Relaxed surfaces of SnCa2O4 (P-62m)

Miller indices refer to the conventional cell with roughly a = 9.7 Å, c = 3.3 Å. A slab's termination, or an adsorbate's site, needn't be the most stable one. Unless it was free, the lattice is the bulk crystal's, which may come from another functional.

A (10-10) slab (12 Ca, 24 O and 6 Sn atoms), relaxed in r2SCAN:
42
Lattice="3.2509 0 0 0 9.7328 0 0 0 31.2306" pbc="T T F"
O 1.625 7.434 7.695
O 0 4.649 8.2
Sn 0 6.591 8.626
Ca 1.625 3.297 8.669
Ca 1.625 9.518 8.929
O 0 1.558 9.172
O 0 8.248 9.88
O 1.625 5.954 10.083
O 1.625 3.121 11.142
O 1.625 0.379 11.329
Sn 0 1.618 11.279
Ca 0 4.883 11.266
Ca 1.625 7.841 11.537
O 1.625 5.659 12.938
O 0 8.173 13.214
O 0 1.809 13.295
Ca 1.625 3.366 14.013
Ca 1.625 0.045 14.221
Sn 0 6.44 14.27
O 0 4.63 15.183
O 1.625 6.978 15.392
O 1.625 2.112 15.839
O 0 9.496 16.047
Sn 0 1.574 16.961
Ca 1.625 4.912 17.01
Ca 1.625 8.233 17.218
O 0 6.675 17.936
O 0 3.307 18.017
O 1.625 0.793 18.292
Ca 1.625 2.975 19.694
O 1.625 5.245 19.901
Ca 0 0.017 19.965
Sn 0 6.484 19.952
O 1.625 7.988 20.088
O 1.625 1.088 21.148
O 0 3.381 21.35
O 0 6.425 22.059
Ca 1.625 4.652 22.302
Sn 0 1.724 22.605
Ca 1.625 8.164 22.562
O 0 9.516 23.031
O 1.625 2.567 23.535
